Relaxed surfaces of GaRuO4 (P21/c)

Miller indices refer to the conventional cell with roughly a = 5.5 Å, b = 4.6 Å, c = 5.5 Å, beta = 112.5°. A slab's termination, or an adsorbate's site, needn't be the most stable one. Unless it was free, the lattice is the bulk crystal's, which may come from another functional.

A (11-1) slab (12 Ga, 48 O and 12 Ru atoms), relaxed in RPBE:
72
Lattice="7.2058 0 0 -2.0205 11.0962 0 0 0 23.5545" pbc="T T F"
O 4.971 2.874 7.185
O 0.358 8.422 7.185
O 6.136 5.539 7.295
O 1.522 11.087 7.295
O 6.095 0.516 8.295
O 2.405 2.31 8.313
Ru 5.536 4.153 8.313
O 1.482 6.064 8.295
O 4.998 7.858 8.313
Ru 0.922 9.701 8.313
O 0.176 3.351 8.366
O 3.714 5.017 8.357
O 2.769 8.899 8.366
O -0.899 10.565 8.357
Ga 4.248 1.422 8.524
Ga -0.365 6.97 8.524
Ga 0.641 1.416 8.635
Ru 1.95 4.193 8.63
Ga 3.234 6.964 8.635
Ru 4.542 9.741 8.63
O 4.928 2.803 9.736
O 0.314 8.351 9.736
O 6.16 5.515 9.845
O 1.547 11.063 9.845
O 0.621 1.413 10.547
O 1.97 4.201 10.454
O 3.214 6.961 10.547
O 4.563 9.749 10.454
O 3.095 1.899 11.745
O 5.688 7.448 11.745
O 5.412 0.783 11.758
Ga 1.282 2.768 11.777
Ga 4.884 2.768 11.777
O -0.532 3.638 11.81
O 4.357 4.754 11.797
Ru 2.578 5.543 11.777
Ru 6.181 5.543 11.777
O 0.799 6.332 11.758
Ga 0.271 8.317 11.777
Ga 3.874 8.317 11.777
O 2.06 9.186 11.81
O -0.257 10.302 11.797
Ru 1.568 11.091 11.777
Ru 5.171 11.091 11.777
O 1.942 4.124 13.007
O 4.535 9.672 13.007
O 0.593 1.336 13.1
O 3.186 6.884 13.1
O 3.609 0.022 13.71
O -1.004 5.57 13.71
O 4.841 2.734 13.818
O 0.228 8.282 13.818
Ru 0.613 1.344 14.925
Ga 1.922 4.121 14.919
Ru 3.206 6.892 14.925
Ga 4.515 9.669 14.919
Ga 5.52 4.115 15.031
Ga 0.907 9.663 15.031
O 6.055 0.52 15.197
Ru 4.233 1.384 15.242
O 2.387 2.186 15.188
O 0.158 3.227 15.241
O 1.442 6.068 15.197
Ru -0.38 6.932 15.242
O 4.98 7.735 15.188
O 2.751 8.775 15.241
O 3.674 5.021 15.26
O -0.94 10.569 15.26
O -0.98 5.547 16.26
O 1.613 11.095 16.26
O 4.798 2.663 16.369
O 0.185 8.211 16.369

A (11-1) slab with C added as an adsorbate (1 C, 12 Ga, 48 O and 12 Ru atoms, net moment 2.8 μB), relaxed in RPBE with the first 44 atoms held:
73
Lattice="7.2058 0 0 -2.0205 11.0962 0 0 0 23.5545" pbc="T T F"
O 4.971 2.874 5.935
O 0.358 8.422 5.935
O 6.136 5.539 6.045
O 1.522 11.087 6.045
O 6.095 0.516 7.045
O 1.482 6.064 7.045
O 2.405 2.31 7.063
O 0.176 3.351 7.116
Ru 5.536 4.153 7.063
O 3.714 5.017 7.107
O 4.998 7.858 7.063
O 2.769 8.899 7.116
Ru 0.922 9.701 7.063
O -0.899 10.565 7.107
Ga 4.248 1.422 7.274
Ga -0.365 6.97 7.274
Ga 0.641 1.416 7.385
Ru 1.95 4.193 7.38
Ga 3.234 6.964 7.385
Ru 4.542 9.741 7.38
O 4.928 2.803 8.486
O 0.314 8.351 8.486
O 6.16 5.515 8.595
O 1.547 11.063 8.595
O 1.97 4.201 9.204
O 4.563 9.749 9.204
O 0.621 1.413 9.297
O 3.214 6.961 9.297
O 5.412 0.783 10.508
O 3.095 1.899 10.495
Ga 1.282 2.768 10.527
Ga 4.884 2.768 10.527
O 4.357 4.754 10.547
Ru 2.578 5.543 10.527
Ru 6.181 5.543 10.527
O 0.799 6.332 10.508
O 5.688 7.448 10.495
Ga 0.271 8.317 10.527
Ga 3.874 8.317 10.527
O -0.257 10.302 10.547
Ru 1.568 11.091 10.527
Ru 5.171 11.091 10.527
O -0.532 3.638 10.56
O 2.06 9.186 10.56
O 1.946 4.124 11.741
O 4.548 9.679 11.743
O 0.593 1.342 11.849
O 3.128 6.796 11.752
O 3.614 0.027 12.46
O -0.984 5.569 12.461
O 4.841 2.702 12.57
O 0.198 8.254 12.607
Ru 0.621 1.363 13.679
Ga 1.952 4.163 13.65
Ga 5.48 4.154 13.721
Ga 4.513 9.654 13.652
Ga 0.974 9.67 13.769
O 2.39 2.207 13.941
O 6.066 0.532 13.957
Ru 4.252 1.404 14.021
O 0.145 3.251 13.966
O 3.689 4.946 14.03
Ru -0.328 6.954 14.041
O 5.045 7.796 14.034
O 2.766 8.868 13.996
O -0.916 10.586 13.987
O 1.424 6.043 14.053
Ru 3.251 6.909 14.423
O 3.609 0.05 15.021
O 6.131 5.639 14.998
O 4.832 2.651 15.142
O 0.318 8.191 15.153
C 3.237 6.921 16.087

A (11-1) slab with C added as an adsorbate (1 C, 12 Ga, 48 O and 12 Ru atoms, net moment 1.6 μB), relaxed in RPBE with the first 44 atoms held:
73
Lattice="7.2058 0 0 -2.0205 11.0962 0 0 0 23.5545" pbc="T T F"
O 4.971 2.874 5.935
O 0.358 8.422 5.935
O 6.136 5.539 6.045
O 1.522 11.087 6.045
O 6.095 0.516 7.045
O 1.482 6.064 7.045
O 2.405 2.31 7.063
O 0.176 3.351 7.116
Ru 5.536 4.153 7.063
O 3.714 5.017 7.107
O 4.998 7.858 7.063
O 2.769 8.899 7.116
Ru 0.922 9.701 7.063
O -0.899 10.565 7.107
Ga 4.248 1.422 7.274
Ga -0.365 6.97 7.274
Ga 0.641 1.416 7.385
Ru 1.95 4.193 7.38
Ga 3.234 6.964 7.385
Ru 4.542 9.741 7.38
O 4.928 2.803 8.486
O 0.314 8.351 8.486
O 6.16 5.515 8.595
O 1.547 11.063 8.595
O 1.97 4.201 9.204
O 4.563 9.749 9.204
O 0.621 1.413 9.297
O 3.214 6.961 9.297
O 5.412 0.783 10.508
O 3.095 1.899 10.495
Ga 1.282 2.768 10.527
Ga 4.884 2.768 10.527
O 4.357 4.754 10.547
Ru 2.578 5.543 10.527
Ru 6.181 5.543 10.527
O 0.799 6.332 10.508
O 5.688 7.448 10.495
Ga 0.271 8.317 10.527
Ga 3.874 8.317 10.527
O -0.257 10.302 10.547
Ru 1.568 11.091 10.527
Ru 5.171 11.091 10.527
O -0.532 3.638 10.56
O 2.06 9.186 10.56
O 1.912 4.099 11.791
O 4.537 9.662 11.767
O 0.573 1.343 11.899
O 3.197 6.883 11.862
O 4.869 2.65 12.516
O 1.562 11.078 12.538
O 6.16 5.553 12.625
O 0.16 8.3 12.672
Ga 4.962 4.305 13.24
Ga 1.906 4.183 13.657
Ru 3.14 6.999 13.715
Ga 4.511 9.669 13.67
Ru 4.192 1.232 13.831
Ru 0.647 1.294 13.768
O 2.432 2.184 13.885
O 1.39 6.156 13.868
O 6.05 0.49 13.989
Ru -0.357 7.009 13.97
O 2.724 8.871 14.001
Ga 0.89 9.651 14.042
O -0.934 10.548 14.042
O 3.533 5.049 14.105
O 4.956 7.749 14.051
O 0.396 3.394 14.603
O 3.617 0.063 15.124
O 5.426 3.376 15.123
C -0.685 4.055 15.11
O 0.185 8.214 15.24
O -0.606 5.276 15.441

A (11-1) slab (12 Ga, 48 O and 12 Ru atoms), relaxed in r2SCAN:
72
Lattice="7.0921 0 0 -2.0368 10.8709 0 0 0 23.3732" pbc="T T F"
O 4.854 2.773 7.195
O 0.289 8.208 7.196
O -1.007 5.396 7.27
O 1.521 10.832 7.27
Ru 5.457 4.054 8.239
Ru 0.893 9.489 8.239
O 5.996 0.532 8.332
O 2.409 2.21 8.331
O 0.189 3.232 8.271
O 3.652 4.933 8.261
O 1.432 5.968 8.333
O 4.937 7.646 8.332
O 2.716 8.667 8.271
O -0.913 10.368 8.26
Ru 1.923 4.092 8.536
Ru 4.451 9.528 8.536
Ga 0.657 1.368 8.632
Ga 4.198 1.375 8.594
Ga -0.367 6.81 8.594
Ga 3.185 6.804 8.633
O 4.86 2.791 9.718
O 6.072 5.369 9.729
O 0.296 8.227 9.719
O 1.507 10.804 9.729
O 1.96 4.085 10.385
O 4.488 9.52 10.385
O 0.646 1.396 10.475
O 3.174 6.831 10.476
O 5.351 0.763 11.639
O 3.063 1.839 11.634
O 0.787 6.198 11.639
O 5.591 7.274 11.634
Ga 1.287 2.7 11.686
Ga 4.833 2.699 11.686
O -0.489 3.56 11.74
O 4.316 4.636 11.734
Ru -0.995 5.417 11.687
Ru 2.551 5.417 11.687
Ga 0.269 8.135 11.687
Ga 3.815 8.135 11.687
O 2.039 8.996 11.739
O -0.249 10.072 11.734
Ru -2.013 10.853 11.687
Ru 1.533 10.853 11.687
O 1.928 4.003 12.898
O 4.456 9.439 12.898
O 0.614 1.314 12.988
O 3.142 6.75 12.988
O 3.595 0.03 13.645
O -0.97 5.466 13.645
O 4.806 2.607 13.655
O 0.242 8.043 13.655
Ga 1.917 4.031 14.74
Ga 4.445 9.466 14.741
Ru 0.651 1.307 14.837
Ga 5.469 4.024 14.779
Ru 3.179 6.742 14.837
Ga 0.905 9.46 14.779
O 0.165 3.188 15.041
O 3.671 4.867 15.041
O 2.693 8.624 15.042
O -0.894 10.302 15.041
O 6.015 0.466 15.113
Ru 4.209 1.345 15.134
O 2.386 2.167 15.102
O 1.45 5.901 15.113
Ru -0.355 6.781 15.134
O 4.914 7.603 15.102
O 3.582 0.003 16.103
O -0.983 5.438 16.104
O 4.813 2.626 16.178
O 0.249 8.062 16.178

A (11-1) slab with H added as an adsorbate (12 Ga, 1 H, 48 O and 12 Ru atoms, net moment 0.6 μB), relaxed in r2SCAN with the first 44 atoms held:
73
Lattice="7.0921 0 0 -2.0368 10.8709 0 0 0 23.3732" pbc="T T F"
O 4.854 2.773 5.945
O 0.289 8.208 5.946
O -1.007 5.396 6.02
O 1.521 10.832 6.02
O 0.189 3.232 7.021
Ru 5.457 4.054 6.989
O 3.652 4.933 7.011
O 2.716 8.667 7.021
Ru 0.893 9.489 6.989
O -0.913 10.368 7.01
O 5.996 0.532 7.082
O 2.409 2.21 7.081
O 1.432 5.968 7.083
O 4.937 7.646 7.082
Ga 4.198 1.375 7.344
Ru 1.923 4.092 7.286
Ga -0.367 6.81 7.344
Ru 4.451 9.528 7.286
Ga 0.657 1.368 7.382
Ga 3.185 6.804 7.383
O 4.86 2.791 8.468
O 6.072 5.369 8.479
O 0.296 8.227 8.469
O 1.507 10.804 8.479
O 1.96 4.085 9.135
O 4.488 9.52 9.135
O 0.646 1.396 9.225
O 3.174 6.831 9.226
O 5.351 0.763 10.389
O 3.063 1.839 10.384
Ga 1.287 2.7 10.436
Ga 4.833 2.699 10.436
Ru -0.995 5.417 10.437
Ru 2.551 5.417 10.437
O 0.787 6.198 10.389
O 5.591 7.274 10.384
Ga 0.269 8.135 10.437
Ga 3.815 8.135 10.437
Ru -2.013 10.853 10.437
Ru 1.533 10.853 10.437
O -0.489 3.56 10.49
O 4.316 4.636 10.484
O 2.039 8.996 10.489
O -0.249 10.072 10.484
O 1.934 4.002 11.647
O 4.45 9.44 11.639
O 0.607 1.317 11.737
O 3.142 6.752 11.731
O 3.584 0.011 12.413
O 4.843 2.676 12.413
O -0.974 5.438 12.396
O 0.26 8.096 12.392
Ga 1.911 4.041 13.487
Ga 4.461 9.464 13.471
Ru 0.65 1.314 13.588
Ru 3.178 6.751 13.591
Ga 0.879 9.458 13.606
Ru 4.232 1.41 13.721
Ga 5.5 4.065 13.687
O 5.994 0.481 13.819
O 2.406 2.155 13.772
O 0.197 3.192 13.832
O 3.657 4.897 13.806
O 1.444 5.913 13.817
Ru -0.355 6.783 13.811
O 4.925 7.596 13.796
O 2.718 8.617 13.825
O -0.926 10.315 13.811
O 4.795 2.648 14.91
O -0.974 5.467 14.899
O 0.258 8.075 14.909
O 1.489 10.834 14.951
H 2.116 10.529 15.615

A (11-1) slab (12 Ga, 48 O and 12 Ru atoms, net moment 2 μB), relaxed in HSE06+D4 with the first 44 atoms held:
72
Lattice="7.0921 0 0 -2.0368 10.8709 0 0 0 23.3732" pbc="T T F"
O 4.854 2.773 5.945
O 0.289 8.208 5.946
O -1.007 5.396 6.02
O 1.521 10.832 6.02
O 0.189 3.232 7.021
Ru 5.457 4.054 6.989
O 3.652 4.933 7.011
O 2.716 8.667 7.021
Ru 0.893 9.489 6.989
O -0.913 10.368 7.01
O 5.996 0.532 7.082
O 2.409 2.21 7.081
O 1.432 5.968 7.083
O 4.937 7.646 7.082
Ga 4.198 1.375 7.344
Ru 1.923 4.092 7.286
Ga -0.367 6.81 7.344
Ru 4.451 9.528 7.286
Ga 0.657 1.368 7.382
Ga 3.185 6.804 7.383
O 4.86 2.791 8.468
O 6.072 5.369 8.479
O 0.296 8.227 8.469
O 1.507 10.804 8.479
O 1.96 4.085 9.135
O 4.488 9.52 9.135
O 0.646 1.396 9.225
O 3.174 6.831 9.226
O 5.351 0.763 10.389
O 3.063 1.839 10.384
Ga 1.287 2.7 10.436
Ga 4.833 2.699 10.436
Ru -0.995 5.417 10.437
Ru 2.551 5.417 10.437
O 0.787 6.198 10.389
O 5.591 7.274 10.384
Ga 0.269 8.135 10.437
Ga 3.815 8.135 10.437
Ru -2.013 10.853 10.437
Ru 1.533 10.853 10.437
O -0.489 3.56 10.49
O 4.316 4.636 10.484
O 2.039 8.996 10.489
O -0.249 10.072 10.484
O 1.924 3.999 11.632
O 4.464 9.45 11.627
O 0.607 1.31 11.733
O 3.157 6.758 11.741
O 3.601 0.04 12.358
O 4.778 2.571 12.431
O -0.952 5.479 12.369
O 0.235 8.033 12.414
Ga 5.432 4.079 13.418
Ga 0.99 9.446 13.423
Ga 1.919 4.06 13.459
Ga 4.448 9.446 13.464
Ru 0.644 1.309 13.564
Ru 3.203 6.739 13.556
O 6.024 0.502 13.841
O 2.36 2.162 13.833
O 0.118 3.148 13.754
O 3.675 4.824 13.774
O 1.461 5.898 13.848
O 4.944 7.623 13.846
O 2.719 8.649 13.771
O -0.882 10.353 13.752
Ru 4.209 1.379 13.889
Ru -0.331 6.804 13.889
O 3.604 0.009 14.777
O -0.949 5.453 14.791
O 0.241 8.03 14.947
O 4.731 2.553 15.014

A (11-1) slab with H added as an adsorbate (12 Ga, 1 H, 48 O and 12 Ru atoms, net moment 1 μB), relaxed in HSE06+D4 with the first 44 atoms held:
73
Lattice="7.0921 0 0 -2.0368 10.8709 0 0 0 23.3732" pbc="T T F"
O 4.854 2.773 5.945
O 0.289 8.208 5.946
O -1.007 5.396 6.02
O 1.521 10.832 6.02
O 0.189 3.232 7.021
Ru 5.457 4.054 6.989
O 3.652 4.933 7.011
O 2.716 8.667 7.021
Ru 0.893 9.489 6.989
O -0.913 10.368 7.01
O 5.996 0.532 7.082
O 2.409 2.21 7.081
O 1.432 5.968 7.083
O 4.937 7.646 7.082
Ga 4.198 1.375 7.344
Ru 1.923 4.092 7.286
Ga -0.367 6.81 7.344
Ru 4.451 9.528 7.286
Ga 0.657 1.368 7.382
Ga 3.185 6.804 7.383
O 4.86 2.791 8.468
O 6.072 5.369 8.479
O 0.296 8.227 8.469
O 1.507 10.804 8.479
O 1.96 4.085 9.135
O 4.488 9.52 9.135
O 0.646 1.396 9.225
O 3.174 6.831 9.226
O 5.351 0.763 10.389
O 3.063 1.839 10.384
Ga 1.287 2.7 10.436
Ga 4.833 2.699 10.436
Ru -0.995 5.417 10.437
Ru 2.551 5.417 10.437
O 0.787 6.198 10.389
O 5.591 7.274 10.384
Ga 0.269 8.135 10.437
Ga 3.815 8.135 10.437
Ru -2.013 10.853 10.437
Ru 1.533 10.853 10.437
O -0.489 3.56 10.49
O 4.316 4.636 10.484
O 2.039 8.996 10.489
O -0.249 10.072 10.484
O 1.938 3.998 11.631
O 4.45 9.448 11.62
O 0.601 1.314 11.734
O 3.148 6.763 11.734
O 3.587 0.006 12.386
O 4.826 2.677 12.419
O -0.978 5.42 12.365
O 0.259 8.119 12.372
Ga 1.901 4.051 13.447
Ga 4.461 9.45 13.437
Ru 0.646 1.311 13.562
Ru 3.182 6.747 13.561
Ga 0.904 9.427 13.571
Ru 4.228 1.417 13.691
O 2.388 2.144 13.746
Ga 5.489 4.096 13.654
O 5.998 0.502 13.779
O 0.192 3.149 13.794
O 3.641 4.91 13.785
O 1.459 5.93 13.77
Ru -0.353 6.786 13.762
O 4.914 7.581 13.754
O 2.74 8.602 13.804
O -0.941 10.358 13.779
O 4.77 2.627 14.879
O -0.935 5.451 14.853
O 0.223 8.086 14.869
O 1.495 10.833 14.888
H 2.051 10.557 15.619

A (11-1) slab with H2O added as an adsorbate (12 Ga, 2 H, 49 O and 12 Ru atoms, net moment 0.9 μB), relaxed in r2SCAN with the first 24 atoms held:
75
Lattice="7.0921 0 0 -2.0368 10.8709 0 0 0 23.3732" pbc="T T F"
O 0.29 8.213 5.93
O 4.877 2.754 6.004
O 6.06 5.419 6.026
O 1.521 10.832 6.026
O 2.715 8.67 7.014
Ru 0.889 9.487 6.979
O -0.913 10.368 7.002
O 6.004 0.506 7.078
O 2.387 2.236 7.073
O 0.181 3.248 7.104
Ru 5.466 4.071 7.102
O 3.666 4.937 7.087
O 1.45 5.948 7.067
O 4.932 7.675 7.08
Ga 4.206 1.416 7.31
Ru 1.929 4.097 7.294
Ga -0.375 6.78 7.289
Ru 4.45 9.531 7.273
Ga 0.645 1.381 7.397
Ga 3.195 6.802 7.4
O 0.297 8.221 8.44
O 4.834 2.738 8.526
O -0.993 5.418 8.519
O 1.499 10.815 8.459
O 4.505 9.5 9.133
O 0.656 1.379 9.225
O 1.982 4.074 9.154
O 3.195 6.826 9.238
O 5.355 0.73 10.395
O 3.059 1.816 10.441
Ga 1.301 2.679 10.438
Ru 2.566 5.418 10.445
O 0.811 6.192 10.394
O 2.057 8.984 10.431
Ru -2.015 10.837 10.428
Ru 1.536 10.826 10.434
Ga 4.834 2.685 10.46
O -0.474 3.552 10.451
O 4.32 4.658 10.496
Ru -0.969 5.398 10.47
O 5.616 7.267 10.451
Ga 0.287 8.132 10.455
Ga 3.823 8.095 10.496
O -0.249 10.063 10.466
O 1.91 4.002 11.636
O 4.456 9.444 11.645
O 0.606 1.3 11.73
O 3.102 6.758 11.776
O 4.875 2.64 12.404
O -0.895 5.382 12.414
O 0.343 8.074 12.412
O 1.579 10.823 12.386
Ga 1.93 4.01 13.463
Ga 4.474 9.446 13.481
Ru 0.669 1.284 13.593
Ga 5.5 4.004 13.673
O 3.675 4.836 13.697
Ru 3.237 6.707 13.677
O 4.99 7.568 13.657
Ga 0.962 9.426 13.654
O 6.024 0.456 13.817
Ru 4.228 1.316 13.779
O 2.42 2.128 13.755
O 0.215 3.143 13.846
Ru -0.313 6.758 13.792
O -0.889 10.313 13.809
O 1.477 5.869 13.898
O 2.777 8.583 13.853
O 4.8 2.615 14.91
O 6.04 5.46 14.916
O 0.247 8.053 14.918
O 1.579 10.866 14.864
H 4.632 6.142 15.688
O 3.735 6.584 15.769
H 3.162 5.976 16.251

A (11-1) slab with H2O added as an adsorbate (12 Ga, 2 H, 49 O and 12 Ru atoms), relaxed in r2SCAN with the first 24 atoms held:
75
Lattice="7.0921 0 0 -2.0368 10.8709 0 0 0 23.3732" pbc="T T F"
O 0.29 8.213 5.93
O 4.877 2.754 6.004
O 6.06 5.419 6.026
O 1.521 10.832 6.026
O 2.715 8.67 7.014
Ru 0.889 9.487 6.979
O -0.913 10.368 7.002
O 6.004 0.506 7.078
O 2.387 2.236 7.073
O 0.181 3.248 7.104
Ru 5.466 4.071 7.102
O 3.666 4.937 7.087
O 1.45 5.948 7.067
O 4.932 7.675 7.08
Ga 4.206 1.416 7.31
Ru 1.929 4.097 7.294
Ga -0.375 6.78 7.289
Ru 4.45 9.531 7.273
Ga 0.645 1.381 7.397
Ga 3.195 6.802 7.4
O 0.297 8.221 8.44
O 4.834 2.738 8.526
O -0.993 5.418 8.519
O 1.499 10.815 8.459
O 4.494 9.521 9.135
O 0.65 1.391 9.238
O 1.962 4.076 9.158
O 3.175 6.832 9.23
Ru 0.027 -0.001 10.445
O 5.345 0.745 10.399
O 3.054 1.82 10.439
Ga 4.836 2.695 10.421
Ru 2.561 5.408 10.441
O 0.8 6.202 10.415
O 5.597 7.285 10.413
Ga 0.266 8.136 10.435
Ga 3.819 8.135 10.431
Ru 1.528 10.84 10.425
Ga 1.263 2.652 10.536
O -0.482 3.571 10.493
O 4.325 4.653 10.492
Ru -0.977 5.424 10.463
O 2.033 8.981 10.463
O -0.25 10.068 10.476
O 4.439 9.439 11.633
O 1.944 4.015 11.658
O 3.145 6.75 11.744
O 0.582 1.303 11.786
O 4.849 2.666 12.391
O -0.953 5.464 12.432
O 0.252 8.045 12.424
O 1.59 10.856 12.401
Ga 1.924 4.034 13.495
Ga 4.456 9.475 13.457
Ga 5.512 4.032 13.63
Ru 3.186 6.751 13.602
Ga 0.893 9.482 13.572
Ru 4.249 1.396 13.716
O 2.435 2.15 13.732
O -0.909 10.273 13.739
Ru 0.67 1.308 13.779
O 0.205 3.212 13.788
O 3.674 4.894 13.8
O 4.924 7.604 13.845
O 2.702 8.611 13.795
O 6 0.468 13.853
O 1.457 5.913 13.876
Ru -0.343 6.789 13.886
O 4.808 2.657 14.885
O -1.018 5.487 14.89
O 0.295 8.055 14.935
O 1.509 10.827 14.951
H 2.801 0.283 15.488
O 0.902 1.29 15.692
H 0.109 0.945 16.123

A (11-1) slab with NH3 added as an adsorbate (12 Ga, 3 H, 1 N, 48 O and 12 Ru atoms, net moment 0.5 μB), relaxed in r2SCAN with the first 24 atoms held:
76
Lattice="7.0921 0 0 -2.0368 10.8709 0 0 0 23.3732" pbc="T T F"
O 0.29 8.213 5.93
O 4.877 2.754 6.004
O 6.06 5.419 6.026
O 1.521 10.832 6.026
O 2.715 8.67 7.014
Ru 0.889 9.487 6.979
O -0.913 10.368 7.002
O 6.004 0.506 7.078
O 2.387 2.236 7.073
O 0.181 3.248 7.104
Ru 5.466 4.071 7.102
O 3.666 4.937 7.087
O 1.45 5.948 7.067
O 4.932 7.675 7.08
Ga 4.206 1.416 7.31
Ru 1.929 4.097 7.294
Ga -0.375 6.78 7.289
Ru 4.45 9.531 7.273
Ga 0.645 1.381 7.397
Ga 3.195 6.802 7.4
O 0.297 8.221 8.44
O 4.834 2.738 8.526
O -0.993 5.418 8.519
O 1.499 10.815 8.459
O 4.48 9.547 9.119
O 0.619 1.365 9.24
O 1.937 4.081 9.156
O 3.155 6.849 9.224
O 5.33 0.77 10.445
O 3.026 1.826 10.407
Ru 2.541 5.426 10.433
O 0.779 6.213 10.434
O 5.588 7.301 10.414
Ga 3.828 8.142 10.412
O -0.252 10.073 10.446
Ru 1.516 10.856 10.411
Ru 0.03 0.029 10.493
Ga 1.252 2.687 10.508
Ga 4.812 2.721 10.469
O -0.49 3.562 10.49
O 4.305 4.667 10.452
Ru -1.004 5.424 10.462
Ga 0.272 8.144 10.465
O 2.055 9.01 10.462
O 1.943 4.015 11.648
O 4.477 9.485 11.634
O 3.143 6.764 11.724
O 0.609 1.278 11.768
O 4.755 2.694 12.427
O 6.065 5.429 12.405
O 0.24 8.124 12.417
O 1.487 10.858 12.388
Ga 1.9 4.037 13.474
Ga 4.421 9.467 13.495
Ru 3.148 6.75 13.588
O 5.927 0.464 13.738
Ru 4.127 1.275 13.71
Ga 5.445 4.037 13.66
Ga 0.834 9.43 13.703
O 2.371 2.161 13.833
O 0.177 3.215 13.776
O 3.622 4.905 13.847
O 1.41 5.922 13.782
Ru -0.392 6.769 13.803
O 4.897 7.595 13.784
O 2.694 8.611 13.799
Ru 0.589 1.325 13.859
O -0.98 10.318 13.884
O -0.975 5.428 14.891
O 0.192 8.053 14.949
O 1.519 10.856 14.866
O 4.83 2.652 14.995
H 5.573 2.288 15.521
N 0.357 1.441 15.798
H 0.48 0.538 16.245
H 0.984 2.111 16.231

A (11-1) slab with NH3 added as an adsorbate (12 Ga, 3 H, 1 N, 48 O and 12 Ru atoms), relaxed in r2SCAN with the first 24 atoms held:
76
Lattice="7.0921 0 0 -2.0368 10.8709 0 0 0 23.3732" pbc="T T F"
O 0.29 8.213 5.93
O 4.877 2.754 6.004
O 6.06 5.419 6.026
O 1.521 10.832 6.026
O 2.715 8.67 7.014
Ru 0.889 9.487 6.979
O -0.913 10.368 7.002
O 6.004 0.506 7.078
O 2.387 2.236 7.073
O 0.181 3.248 7.104
Ru 5.466 4.071 7.102
O 3.666 4.937 7.087
O 1.45 5.948 7.067
O 4.932 7.675 7.08
Ga 4.206 1.416 7.31
Ru 1.929 4.097 7.294
Ga -0.375 6.78 7.289
Ru 4.45 9.531 7.273
Ga 0.645 1.381 7.397
Ga 3.195 6.802 7.4
O 0.297 8.221 8.44
O 4.834 2.738 8.526
O -0.993 5.418 8.519
O 1.499 10.815 8.459
O 4.493 9.511 9.128
O 0.65 1.4 9.231
O 1.971 4.081 9.168
O 3.173 6.818 9.233
O 5.342 0.73 10.39
O 3.046 1.824 10.428
Ga 4.839 2.698 10.445
O 0.802 6.208 10.424
O 5.602 7.289 10.416
Ga 0.271 8.137 10.447
Ga 3.818 8.13 10.431
Ru 1.522 10.842 10.423
Ru -2.023 10.851 10.421
Ga 1.301 2.714 10.478
O -0.459 3.579 10.477
O 4.328 4.665 10.498
Ru -0.975 5.425 10.466
Ru 2.559 5.408 10.476
O 2.036 8.981 10.452
O -0.258 10.064 10.463
O 4.452 9.434 11.641
O 0.587 1.308 11.707
O 1.935 4.023 11.736
O 3.142 6.766 11.735
O 4.852 2.65 12.362
O -0.935 5.457 12.427
O 0.247 8.065 12.44
O 1.559 10.83 12.37
Ga 4.439 9.467 13.476
Ru 0.639 1.285 13.561
Ga 1.933 4.019 13.642
Ga 5.476 3.982 13.572
Ru 3.198 6.758 13.588
Ga 0.914 9.486 13.616
O 2.391 2.073 13.676
O 3.736 4.95 13.747
O 6 0.458 13.82
Ru 4.201 1.318 13.761
O 0.153 3.123 13.81
O 2.713 8.616 13.816
O -0.916 10.301 13.805
O 1.469 5.956 13.851
Ru -0.339 6.786 13.887
O 4.933 7.606 13.862
O 4.725 2.673 14.894
O -0.96 5.44 14.875
O 1.557 10.862 14.87
O 0.277 8.052 14.956
N 2.156 3.887 15.713
H 3.068 3.441 15.832
H 1.427 3.33 16.147
H 2.165 4.794 16.164

A (11-1) slab with NH3 added as an adsorbate (12 Ga, 3 H, 1 N, 48 O and 12 Ru atoms), relaxed in r2SCAN with the first 24 atoms held:
76
Lattice="7.0921 0 0 -2.0368 10.8709 0 0 0 23.3732" pbc="T T F"
O 0.29 8.213 5.93
O 4.877 2.754 6.004
O 6.06 5.419 6.026
O 1.521 10.832 6.026
O 2.715 8.67 7.014
Ru 0.889 9.487 6.979
O -0.913 10.368 7.002
O 6.004 0.506 7.078
O 2.387 2.236 7.073
O 0.181 3.248 7.104
Ru 5.466 4.071 7.102
O 3.666 4.937 7.087
O 1.45 5.948 7.067
O 4.932 7.675 7.08
Ga 4.206 1.416 7.31
Ru 1.929 4.097 7.294
Ga -0.375 6.78 7.289
Ru 4.45 9.531 7.273
Ga 0.645 1.381 7.397
Ga 3.195 6.802 7.4
O 0.297 8.221 8.44
O 4.834 2.738 8.526
O -0.993 5.418 8.519
O 1.499 10.815 8.459
O 4.477 9.521 9.136
O 0.631 1.397 9.232
O 1.952 4.088 9.155
O 3.163 6.842 9.23
O 5.336 0.736 10.417
O 3.039 1.823 10.406
Ru 2.551 5.419 10.441
O 0.789 6.211 10.43
O 5.59 7.288 10.409
Ga 0.257 8.14 10.446
Ga 3.807 8.139 10.434
Ru 1.51 10.848 10.427
Ru -2.025 10.864 10.434
Ga 1.263 2.673 10.492
Ga 4.825 2.7 10.453
O -0.483 3.577 10.492
O 4.314 4.67 10.475
Ru -0.99 5.427 10.468
O 2.021 8.984 10.479
O -0.267 10.064 10.451
O 1.936 4.013 11.648
O 4.45 9.425 11.639
O 3.135 6.751 11.749
O 0.618 1.303 11.764
O 4.793 2.677 12.382
O -0.986 5.464 12.434
O 0.217 8.063 12.447
O 1.5 10.861 12.382
Ga 1.912 4.033 13.473
Ga 4.418 9.469 13.457
Ga 5.443 3.992 13.6
Ru 3.161 6.748 13.609
Ga 0.878 9.496 13.611
Ru 0.617 1.313 13.686
O 5.961 0.459 13.761
Ru 4.174 1.333 13.782
O 2.378 2.175 13.809
O 0.174 3.205 13.785
O 3.642 4.899 13.827
O 2.677 8.602 13.804
O -0.947 10.308 13.832
O 1.429 5.908 13.877
Ru -0.372 6.784 13.896
O 4.896 7.605 13.873
O 4.818 2.624 14.918
O 6.068 5.457 14.881
O 1.531 10.863 14.882
O 0.25 8.052 14.96
N 0.492 1.376 15.82
H 6.655 1.738 16.034
H 0.615 0.446 16.206
H 1.202 1.986 16.21
